Relaxed crystal structures

Cs2CoF6 (Fm-3m), relaxed in r2SCAN:
{"group": "Fm-3m", "cell": {"a": 8.902}, "sites": [["Cs", "8c", 0.25, 0.25, 0.25], ["Co", "4a", 0, 0, 0], ["F", "24e", 0.2014, 0, 0]]}

Cs3CoF5 (P-43m), relaxed in r2SCAN:
{"group": "P-43m", "cell": {"a": 6.101}, "sites": [["Cs", "3c", 0, 0.5, 0.5], ["Co", "1a", 0, 0, 0], ["F", "1b", 0.5, 0.5, 0.5], ["F", "4e", 0.1807, 0.1807, 0.1807]]}

CsKCoF6 (F-43m), relaxed in r2SCAN:
{"group": "F-43m", "cell": {"a": 8.589}, "sites": [["Cs", "4c", 0.25, 0.25, 0.25], ["K", "4d", 0.75, 0.75, 0.75], ["Co", "4a", 0, 0, 0], ["F", "24f", 0.2087, 0, 0]]}

Cs3CoF6 (Fm-3m), relaxed in r2SCAN:
{"group": "Fm-3m", "cell": {"a": 9.265}, "sites": [["Cs", "8c", 0.25, 0.25, 0.25], ["Cs", "4a", 0, 0, 0], ["Co", "4b", 0.5, 0.5, 0.5], ["F", "24e", 0.3006, 0, 0]]}
